Relaxed crystal structures

Ga3Mo(NO2)4(NO3)16 (P1), relaxed in r2SCAN+rVV10:
{"group": "P1", "cell": {"a": 10.781, "b": 10.99, "c": 10.968, "alpha": 64.58, "beta": 106.49, "gamma": 72.46}, "sites": [["Mo", "1a", 0.001, 1.0017, 0.0027], ["Ga", "1a", 0.517, 0.2386, 0.26], ["Ga", "1a", -0.0033, 0.5039, 0.4908], ["Ga", "1a", 0.5027, 0.7232, 0.7789], ["N", "1a", 0.5104, 0.37, 0.6047], ["N", "1a", 0.155, 0.8517, 0.2984], ["N", "1a", 0.658, 0.2518, 0.0911], ["N", "1a", 0.8314, 0.3509, 0.4924], ["N", "1a", 0.3433, 0.5504, 0.1054], ["N", "1a", 0.0366, 0.6112, 0.8666], ["N", "1a", 0.6561, 0.1009, 0.5477], ["N", "1a", 0.1346, 0.4816, 0.3525], ["N", "1a", 0.3709, 0.5831, 0.75], ["N", "1a", 0.8517, 0.7878, 0.3631], ["N", "1a", 0.5045, 0.8275, 0.1933], ["N", "1a", 0.1618, 0.3438, 0.8107], ["N", "1a", 0.6762, 0.7478, 0.6343], ["N", "1a", 0.8331, 0.8765, 1.0035], ["N", "1a", 0.3229, 0.042, 0.5796], ["N", "1a", -0.0091, 0.158, 0.3687], ["N", "1a", 0.6278, 0.6308, 0.0518], ["N", "1a", 0.1438, 0.9887, 0.8496], ["N", "1a", 0.3482, 0.0975, 0.2362], ["N", "1a", 0.8681, 0.2985, 0.8546], ["O", "1a", 0.4289, 0.4971, 0.49], ["O", "1a", 0.4986, 0.2892, 0.7104], ["O", "1a", 0.5183, 0.7672, 0.9391], ["O", "1a", 0.1909, 0.4247, 0.4983], ["O", "1a", 0.4791, 0.5829, 0.7193], ["O", "1a", 0.8143, 0.2217, 0.819], ["O", "1a", 0.5377, 0.277, 0.0076], ["O", "1a", 0.7564, 0.4429, 0.5103], ["O", "1a", 0.462, 0.5307, 0.1862], ["O", "1a", 0.1776, 0.7972, 0.2182], ["O", "1a", 0.6865, 0.5994, 0.1802], ["O", "1a", 0.2077, 0.4623, 0.292], ["O", "1a", 0.2994, 0.5278, 0.7157], ["O", "1a", 0.8034, 0.4336, 0.7959], ["O", "1a", 0.0669, 0.6715, 0.7779], ["O", "1a", 0.0088, 0.5555, 0.9595], ["O", "1a", 0.0381, 0.9861, 0.2127], ["O", "1a", 0.6734, 0.7254, 0.7624], ["O", "1a", 0.9518, 0.8298, 0.9922], ["O", "1a", 0.3391, 0.4308, 0.1058], ["O", "1a", -0.0079, 0.5592, 0.2807], ["O", "1a", 0.3489, 0.6514, 0.8178], ["O", "1a", 0.9919, 0.7228, 0.4245], ["O", "1a", 0.7139, 0.0291, 0.4985], ["O", "1a", 0.2317, 0.7885, 0.4316], ["O", "1a", 0.7961, 0.7199, 0.6383], ["O", "1a", 0.7497, 0.8269, 0.9945], ["O", "1a", 0.2265, 0.6718, 0.0217], ["O", "1a", 0.5128, 0.9197, 0.1035], ["O", "1a", 0.4996, 0.7302, 0.2809], ["O", "1a", 0.5295, 0.2306, 0.4399], ["O", "1a", 0.1994, 0.97, 0.9811], ["O", "1a", 0.471, 0.0957, 0.2339], ["O", "1a", 0.7999, 0.6922, 0.3759], ["O", "1a", 0.5617, 0.7933, 0.5245], ["O", "1a", 0.8162, 0.9856, 0.0254], ["O", "1a", 0.4335, 0.0427, 0.645], ["O", "1a", 0.2274, 0.2397, 0.8012], ["O", "1a", 0.705, 0.0621, 0.6788], ["O", "1a", 0.2092, 0.9779, 0.7808], ["O", "1a", 0.3172, 0.0088, 0.2123], ["O", "1a", 0.7712, 0.9231, 0.2985], ["O", "1a", -0.0566, 0.2782, 0.2657], ["O", "1a", 0.0102, 0.0403, 0.4524], ["O", "1a", 0.0388, 0.4702, 0.6864], ["O", "1a", 0.678, 0.2376, 0.2239], ["O", "1a", 0.9617, 0.3401, 0.5041], ["O", "1a", 0.3286, 0.9116, 0.6044], ["O", "1a", 0.0073, 0.0196, 0.8024], ["O", "1a", 0.2772, 0.1837, 0.262], ["O", "1a", 1.0035, 0.2077, 0.9664], ["O", "1a", 0.6649, 0.538, 0.0131], ["O", "1a", 0.196, 0.3452, 0.926], ["O", "1a", 0.763, 0.2382, 0.0672], ["O", "1a", 0.801, 0.264, 0.4655], ["O", "1a", 0.1993, 0.158, 0.4872]]}

Ga3Ru(NO2)4(NO3)16 (C2), relaxed in r2SCAN+rVV10:
{"group": "C2", "cell": {"a": 17.67, "b": 11.505, "c": 12.975, "beta": 132.78}, "sites": [["Ga", "2a", 0, 0, 0], ["Ga", "2a", 0, 0.4976, 0], ["Ga", "2b", 0, 0.7482, 0.5], ["Ru", "2b", 0, 0.2358, 0.5], ["N", "4c", 0.0032, 0.1024, 0.6565], ["N", "4c", 0.0094, 0.3583, 0.864], ["N", "4c", 0.01, 0.8454, 0.8565], ["N", "4c", 0.015, 0.6102, 0.3688], ["N", "4c", 0.1567, 0.4003, 0.667], ["N", "4c", 0.1595, 0.1491, 0.1667], ["N", "4c", 0.1632, 0.904, 0.6673], ["N", "4c", 0.1646, 0.6497, 0.1716], ["N", "4c", 0.2486, 0.1767, 0.4978], ["N", "4c", 0.249, 0.4245, 0.9917], ["O", "4c", 0.0036, 0.0393, 0.7299], ["O", "4c", 0.0217, 0.2942, 0.8037], ["O", "4c", 0.0302, 0.546, 0.3122], ["O", "4c", 0.048, 0.7913, 0.8219], ["O", "4c", 0.0639, 0.6086, 0.6466], ["O", "4c", 0.0671, 0.3559, 0.1463], ["O", "4c", 0.0737, 0.1691, 0.439], ["O", "4c", 0.074, 0.9151, 0.969], ["O", "4c", 0.0762, 0.4393, 0.9481], ["O", "4c", 0.0776, 0.1133, 0.6611], ["O", "4c", 0.0809, 0.6914, 0.4548], ["O", "4c", 0.0805, 0.8445, 0.1999], ["O", "4c", 0.0924, 0.3437, 0.6668], ["O", "4c", 0.0933, 0.5939, 0.1599], ["O", "4c", 0.0935, 0.8463, 0.6576], ["O", "4c", 0.0956, 0.0868, 0.1657], ["O", "4c", 0.1395, 0.1579, 0.0562], ["O", "4c", 0.1403, 0.3995, 0.5583], ["O", "4c", 0.1481, 0.9181, 0.5611], ["O", "4c", 0.1521, 0.66, 0.0671], ["O", "4c", 0.2286, 0.4495, 0.7759], ["O", "4c", 0.2322, 0.1927, 0.2782], ["O", "4c", 0.2374, 0.6875, 0.2878], ["O", "4c", 0.2372, 0.9397, 0.7839], ["O", "4c", 0.2405, 0.0208, 0.9931], ["O", "4c", 0.2395, 0.3281, 0.9812], ["O", "4c", 0.2446, 0.2737, 0.495], ["O", "4c", 0.2479, 0.5797, 0.5004]]}

CoGa3(NO2)4(NO3)16 (C2), relaxed in r2SCAN+rVV10:
{"group": "C2", "cell": {"a": 17.587, "b": 11.432, "c": 12.966, "beta": 132.13}, "sites": [["Co", "2a", 0, 0, 0], ["Ga", "2a", 0, 0.5148, 0], ["Ga", "2b", 0, 0.2631, 0.5], ["Ga", "2b", 0, 0.7681, 0.5], ["N", "4c", 0.0068, 0.6747, 0.1677], ["N", "4c", 0.0078, 0.1666, 0.1626], ["N", "4c", 0.0077, 0.421, 0.6694], ["N", "4c", 0.0093, 0.9227, 0.6729], ["N", "4c", 0.1447, 0.6279, 0.6311], ["N", "4c", 0.1459, 0.1247, 0.631], ["N", "4c", 0.1458, 0.3769, 0.1322], ["N", "4c", 0.146, 0.8828, 0.1385], ["N", "4c", 0.2461, 0.1995, 0.4931], ["N", "4c", 0.2474, 0.4515, 0.9971], ["O", "4c", 0.0504, 0.462, 0.7835], ["O", "4c", 0.0497, 0.7149, 0.2822], ["O", "4c", 0.0527, 0.9605, 0.7886], ["O", "4c", 0.0551, 0.2063, 0.2797], ["O", "4c", 0.0633, 0.1062, 0.1471], ["O", "4c", 0.0652, 0.6122, 0.158], ["O", "4c", 0.0663, 0.3582, 0.6602], ["O", "4c", 0.0672, 0.8624, 0.6606], ["O", "4c", 0.0728, 0.8789, 0.1382], ["O", "4c", 0.0803, 0.6238, 0.6453], ["O", "4c", 0.0807, 0.3742, 0.1453], ["O", "4c", 0.0812, 0.9371, 0.4304], ["O", "4c", 0.0819, 0.1212, 0.6461], ["O", "4c", 0.0835, 0.1816, 0.9361], ["O", "4c", 0.0827, 0.4343, 0.435], ["O", "4c", 0.0836, 0.689, 0.9368], ["O", "4c", 0.1253, 0.206, 0.5444], ["O", "4c", 0.1256, 0.7106, 0.5467], ["O", "4c", 0.127, 0.4586, 0.0471], ["O", "4c", 0.1299, 0.9645, 0.0568], ["O", "4c", 0.2171, 0.5646, 0.6874], ["O", "4c", 0.2182, 0.3134, 0.1902], ["O", "4c", 0.219, 0.0623, 0.6886], ["O", "4c", 0.2189, 0.8201, 0.2047], ["O", "4c", 0.2463, 0.2972, 0.4927], ["O", "4c", 0.2482, 0.3538, 0.9965], ["O", "4c", 0.2486, 0.5492, 0.9983], ["O", "4c", 0.2498, 0.6019, 0.5017]]}

MnGa3(NO2)4(NO3)16 (P1), relaxed in r2SCAN+rVV10:
{"group": "P1", "cell": {"a": 11.113, "b": 10.558, "c": 10.568, "alpha": 66.13, "beta": 105.92, "gamma": 73.59}, "sites": [["Mn", "1a", 0.02, 0.9827, 0.0239], ["Ga", "1a", 0.497, 0.2403, 0.2545], ["Ga", "1a", -0.0023, 0.4901, 0.5121], ["Ga", "1a", 0.502, 0.7281, 0.7646], ["N", "1a", 0.483, 0.4144, 0.571], ["N", "1a", 0.1505, 0.8346, 0.3184], ["N", "1a", 0.6751, 0.2325, 0.115], ["N", "1a", 0.8613, 0.3426, 0.5043], ["N", "1a", 0.324, 0.5566, 0.0906], ["N", "1a", -0.0216, 0.6813, 0.8209], ["N", "1a", 0.6319, 0.1096, 0.5373], ["N", "1a", 0.1588, 0.4826, 0.3538], ["N", "1a", 0.3784, 0.5667, 0.7662], ["N", "1a", 0.834, 0.8099, 0.3442], ["N", "1a", 0.5056, 0.9258, 0.0699], ["N", "1a", 0.1212, 0.3686, 0.7963], ["N", "1a", 0.6639, 0.7364, 0.6077], ["N", "1a", 0.8504, 0.8695, 0.9988], ["N", "1a", 0.3328, 0.0446, 0.5947], ["N", "1a", 0.0013, 0.1626, 0.3387], ["N", "1a", 0.6334, 0.6128, 0.0462], ["N", "1a", 0.1717, 0.9832, 0.8668], ["N", "1a", 0.3684, 0.0842, 0.2473], ["N", "1a", 0.8164, 0.3016, 0.835], ["O", "1a", 0.4974, 0.5071, 0.4857], ["O", "1a", 0.4663, 0.3243, 0.6559], ["O", "1a", 0.5419, 0.7567, 0.9434], ["O", "1a", 0.1586, 0.4823, 0.4798], ["O", "1a", 0.4699, 0.5756, 0.7116], ["O", "1a", 0.7397, 0.2566, 0.7776], ["O", "1a", 0.5735, 0.2561, 0.0105], ["O", "1a", 0.8454, 0.4234, 0.5659], ["O", "1a", 0.4276, 0.5575, 0.1683], ["O", "1a", 0.1451, 0.7802, 0.2274], ["O", "1a", 0.6898, 0.5694, 0.1802], ["O", "1a", 0.2712, 0.452, 0.3494], ["O", "1a", 0.3207, 0.4883, 0.7585], ["O", "1a", 0.7821, 0.4306, 0.8148], ["O", "1a", -0.0176, 0.7797, 0.7298], ["O", "1a", -0.0228, 0.5822, 0.9142], ["O", "1a", 0.0754, 0.9783, 0.2499], ["O", "1a", 0.6576, 0.7429, 0.7287], ["O", "1a", 0.9427, 0.8375, 0.954], ["O", "1a", 0.3356, 0.4263, 0.0949], ["O", "1a", 0.0494, 0.5139, 0.2537], ["O", "1a", 0.3584, 0.6495, 0.825], ["O", "1a", 0.937, 0.8078, 0.4268], ["O", "1a", 0.6445, 0.0326, 0.4719], ["O", "1a", 0.2229, 0.7512, 0.455], ["O", "1a", 0.776, 0.713, 0.6032], ["O", "1a", 0.7646, 0.8216, 0.9969], ["O", "1a", 0.2086, 0.6669, 0.0063], ["O", "1a", 0.5018, 1.0237, -0.0296], ["O", "1a", 0.5067, 0.8283, 0.1673], ["O", "1a", 0.5434, 0.2559, 0.4411], ["O", "1a", 0.1879, 0.9676, 1.0013], ["O", "1a", 0.4497, 0.1078, 0.1802], ["O", "1a", 0.8439, 0.681, 0.346], ["O", "1a", 0.5592, 0.7553, 0.5108], ["O", "1a", 0.8557, 0.9627, 0.0495], ["O", "1a", 0.4392, 0.0434, 0.6697], ["O", "1a", 0.1401, 0.2845, 0.739], ["O", "1a", 0.6933, 0.0578, 0.6725], ["O", "1a", 0.275, 0.9602, 0.8445], ["O", "1a", 0.3154, 0.0017, 0.2404], ["O", "1a", 0.7203, 0.9225, 0.2567], ["O", "1a", 0.0066, 0.2534, 0.2414], ["O", "1a", -0.0059, 0.075, 0.4367], ["O", "1a", 0.0424, 0.5159, 0.6919], ["O", "1a", 0.6588, 0.2456, 0.2295], ["O", "1a", 0.9518, 0.3503, 0.4481], ["O", "1a", 0.3394, 0.9145, 0.6015], ["O", "1a", 0.0536, 0.0196, 0.7761], ["O", "1a", 0.354, 0.1562, 0.3171], ["O", "1a", 0.9504, 0.203, 0.9258], ["O", "1a", 0.6542, 0.5292, -0.0113], ["O", "1a", 0.1682, 0.3234, 0.9311], ["O", "1a", 0.7923, 0.1992, 0.1233], ["O", "1a", 0.8013, 0.2664, 0.496], ["O", "1a", 0.2188, 0.1571, 0.512]]}

Ga3V(NO2)4(NO3)16 (C2), relaxed in r2SCAN+rVV10:
{"group": "C2", "cell": {"a": 17.729, "b": 11.704, "c": 12.685, "beta": 133.61}, "sites": [["Ga", "2a", 0, 0, 0], ["Ga", "2a", 0, 0.4995, 0], ["Ga", "2b", 0, 0.2595, 0.5], ["V", "2b", 0, 0.75, 0.5], ["N", "4c", 0.0015, 0.6506, 0.1569], ["N", "4c", 0.0046, 0.3938, 0.3543], ["N", "4c", 0.0081, 0.8984, 0.6553], ["N", "4c", 0.0111, 0.1512, 0.8578], ["N", "4c", 0.1495, 0.6047, 0.64], ["N", "4c", 0.1594, 0.8517, 0.164], ["N", "4c", 0.1609, 0.1002, 0.6634], ["N", "4c", 0.1619, 0.353, 0.1658], ["N", "4c", 0.2396, 0.5996, 0.9918], ["N", "4c", 0.2464, 0.8299, 0.4976], ["O", "4c", 0.0129, 0.4543, 0.2868], ["O", "4c", 0.0154, 0.9637, 0.7351], ["O", "4c", 0.0299, 0.7054, 0.7996], ["O", "4c", 0.0463, 0.2067, 0.8203], ["O", "4c", 0.0685, 0.5857, 0.9611], ["O", "4c", 0.0723, 0.394, 0.6569], ["O", "4c", 0.0759, 0.3194, 0.448], ["O", "4c", 0.0761, 0.8478, 0.452], ["O", "4c", 0.0779, 0.085, 0.9758], ["O", "4c", 0.0803, 0.1483, 0.201], ["O", "4c", 0.0847, 0.8708, 0.6698], ["O", "4c", 0.0911, 0.6477, 0.2093], ["O", "4c", 0.0928, 0.6312, 0.5059], ["O", "4c", 0.0955, 0.1599, 0.66], ["O", "4c", 0.095, 0.9073, 0.1668], ["O", "4c", 0.0972, 0.4097, 0.1672], ["O", "4c", 0.1186, 0.6503, 0.6956], ["O", "4c", 0.1384, 0.8521, 0.0495], ["O", "4c", 0.1422, 0.3528, 0.0525], ["O", "4c", 0.1446, 0.0936, 0.5532], ["O", "4c", 0.2248, 0.5438, 0.706], ["O", "4c", 0.2331, 0.0558, 0.7802], ["O", "4c", 0.2326, 0.5058, 0.9693], ["O", "4c", 0.2334, 0.8052, 0.2761], ["O", "4c", 0.2345, 0.306, 0.2786], ["O", "4c", 0.2418, 0.7347, 0.4944], ["O", "4c", 0.2473, 0.6937, 0.0106], ["O", "4c", 0.2486, 0.4252, 0.4999]]}

Ga3W(NO2)4(NO3)16 (P1), relaxed in r2SCAN+rVV10:
{"group": "P1", "cell": {"a": 10.848, "b": 10.824, "c": 10.77, "alpha": 65.16, "beta": 107.01, "gamma": 73.9}, "sites": [["W", "1a", -0.0062, 0.9967, 0.0017], ["Ga", "1a", 0.4952, 0.2492, 0.2501], ["Ga", "1a", -0.0022, 0.4977, 0.5075], ["Ga", "1a", 0.5043, 0.7591, 0.7386], ["N", "1a", 0.4732, 0.3549, 0.6206], ["N", "1a", 0.1584, 0.8331, 0.2993], ["N", "1a", 0.6684, 0.236, 0.1127], ["N", "1a", 0.8521, 0.3601, 0.493], ["N", "1a", 0.3292, 0.5534, 0.0929], ["N", "1a", 0.0145, 0.6614, 0.8323], ["N", "1a", 0.6549, 0.1035, 0.56], ["N", "1a", 0.1543, 0.489, 0.3422], ["N", "1a", 0.3697, 0.5747, 0.7445], ["N", "1a", 0.8564, 0.8108, 0.3617], ["N", "1a", 0.5335, 0.8132, 0.2287], ["N", "1a", 0.1495, 0.3561, 0.7925], ["N", "1a", 0.6726, 0.7476, 0.6265], ["N", "1a", 0.8315, 0.8604, 1.0021], ["N", "1a", 0.3305, 0.0367, 0.59], ["N", "1a", -0.0136, 0.1807, 0.3259], ["N", "1a", 0.6396, 0.6027, 0.0529], ["N", "1a", 0.132, 0.9979, 0.843], ["N", "1a", 0.3454, 0.0972, 0.2483], ["N", "1a", 0.8621, 0.293, 0.8676], ["O", "1a", 0.5056, 0.4427, 0.5597], ["O", "1a", 0.4496, 0.2586, 0.6809], ["O", "1a", 0.5202, 0.7285, 0.9294], ["O", "1a", 0.1571, 0.494, 0.4645], ["O", "1a", 0.4823, 0.5919, 0.7317], ["O", "1a", 0.8062, 0.2159, 0.8289], ["O", "1a", 0.5577, 0.2599, 0.015], ["O", "1a", 0.8445, 0.4321, 0.5606], ["O", "1a", 0.4409, 0.5345, 0.1839], ["O", "1a", 0.1675, 0.7894, 0.2059], ["O", "1a", 0.6697, 0.5911, 0.1753], ["O", "1a", 0.2703, 0.4548, 0.3403], ["O", "1a", 0.3446, 0.4827, 0.7178], ["O", "1a", 0.8011, 0.4268, 0.8131], ["O", "1a", 0.0004, 0.7657, 0.7318], ["O", "1a", 0.0197, 0.5587, 0.9265], ["O", "1a", 0.0463, 0.966, 0.2245], ["O", "1a", 0.7045, 0.7139, 0.767], ["O", "1a", 0.9453, 0.8256, 0.9814], ["O", "1a", 0.327, 0.4331, 0.0874], ["O", "1a", 0.0398, 0.519, 0.2436], ["O", "1a", 0.2994, 0.6496, 0.7807], ["O", "1a", 0.9746, 0.7819, 0.4559], ["O", "1a", 0.7154, 0.0106, 0.534], ["O", "1a", 0.2418, 0.7626, 0.4327], ["O", "1a", 0.766, 0.723, 0.589], ["O", "1a", 0.7519, 0.8053, 0.9933], ["O", "1a", 0.2158, 0.6733, 0.0039], ["O", "1a", 0.4905, 0.8961, 0.0938], ["O", "1a", 0.5083, 0.7149, 0.3041], ["O", "1a", 0.5369, 0.2323, 0.4414], ["O", "1a", 0.1828, 0.9835, 0.9746], ["O", "1a", 0.4643, 0.0928, 0.2349], ["O", "1a", 0.8464, 0.6963, 0.3469], ["O", "1a", 0.5383, 0.8048, 0.54], ["O", "1a", 0.8169, 0.967, 0.031], ["O", "1a", 0.4636, -0.0055, 0.6661], ["O", "1a", 0.1548, 0.2846, 0.7248], ["O", "1a", 0.6916, 0.0899, 0.6847], ["O", "1a", 0.1963, 0.9883, 0.7728], ["O", "1a", 0.3002, 0.0141, 0.2277], ["O", "1a", 0.7488, 0.9326, 0.2802], ["O", "1a", 0.002, 0.2655, 0.2356], ["O", "1a", -0.022, 0.0937, 0.4221], ["O", "1a", 0.0595, 0.5028, 0.6974], ["O", "1a", 0.6652, 0.2417, 0.233], ["O", "1a", 0.9438, 0.3659, 0.4381], ["O", "1a", 0.3022, 0.9273, 0.591], ["O", "1a", -0.0032, 0.0231, 0.7961], ["O", "1a", 0.2916, 0.1875, 0.2821], ["O", "1a", 0.9955, 0.2031, 0.9763], ["O", "1a", 0.7083, 0.5092, 0.0308], ["O", "1a", 0.2175, 0.2997, 0.9284], ["O", "1a", 0.7851, 0.2075, 0.1116], ["O", "1a", 0.7837, 0.2925, 0.4802], ["O", "1a", 0.2347, 0.1655, 0.5217]]}

CuGa3(NO2)4(NO3)16 (C2), relaxed in r2SCAN+rVV10:
{"group": "C2", "cell": {"a": 17.606, "b": 11.443, "c": 13.049, "beta": 132.32}, "sites": [["Cu", "2a", 0, 0, 0], ["Ga", "2a", 0, 0.4932, 0], ["Ga", "2b", 0, 0.242, 0.5], ["Ga", "2b", 0, 0.7438, 0.5], ["N", "4c", 0.0066, 0.3348, 0.1671], ["N", "4c", 0.0083, 0.0862, 0.6704], ["N", "4c", 0.0076, 0.5864, 0.6689], ["N", "4c", 0.0082, 0.8367, 0.1684], ["N", "4c", 0.1458, 0.3812, 0.6305], ["N", "4c", 0.1455, 0.6321, 0.1326], ["N", "4c", 0.1456, 0.883, 0.632], ["N", "4c", 0.1488, 0.1304, 0.1358], ["N", "4c", 0.2488, 0.3075, 0.4976], ["N", "4c", 0.2492, 0.5588, 0.001], ["O", "4c", 0.0493, 0.2944, 0.281], ["O", "4c", 0.0513, 0.0477, 0.7851], ["O", "4c", 0.0507, 0.5463, 0.7831], ["O", "4c", 0.0532, 0.7977, 0.2844], ["O", "4c", 0.0655, 0.3967, 0.1582], ["O", "4c", 0.0651, 0.8955, 0.156], ["O", "4c", 0.066, 0.6486, 0.6593], ["O", "4c", 0.0666, 0.1473, 0.6597], ["O", "4c", 0.0805, 0.6343, 0.1455], ["O", "4c", 0.081, 0.8862, 0.6454], ["O", "4c", 0.0823, 0.0719, 0.4334], ["O", "4c", 0.0816, 0.1333, 0.1453], ["O", "4c", 0.0818, 0.3853, 0.645], ["O", "4c", 0.0829, 0.5726, 0.435], ["O", "4c", 0.0831, 0.823, 0.9324], ["O", "4c", 0.084, 0.3214, 0.9371], ["O", "4c", 0.1258, 0.2988, 0.5457], ["O", "4c", 0.1261, 0.8014, 0.5468], ["O", "4c", 0.1267, 0.5505, 0.0477], ["O", "4c", 0.1322, 0.0504, 0.0534], ["O", "4c", 0.2179, 0.6956, 0.1905], ["O", "4c", 0.2185, 0.946, 0.6897], ["O", "4c", 0.2186, 0.444, 0.6868], ["O", "4c", 0.2211, 0.1948, 0.197], ["O", "4c", 0.2479, 0.405, 0.4966], ["O", "4c", 0.2495, 0.2098, 0.4983], ["O", "4c", 0.2489, 0.6564, 0.0005], ["O", "4c", 0.2498, 0.4612, 0.0016]]}
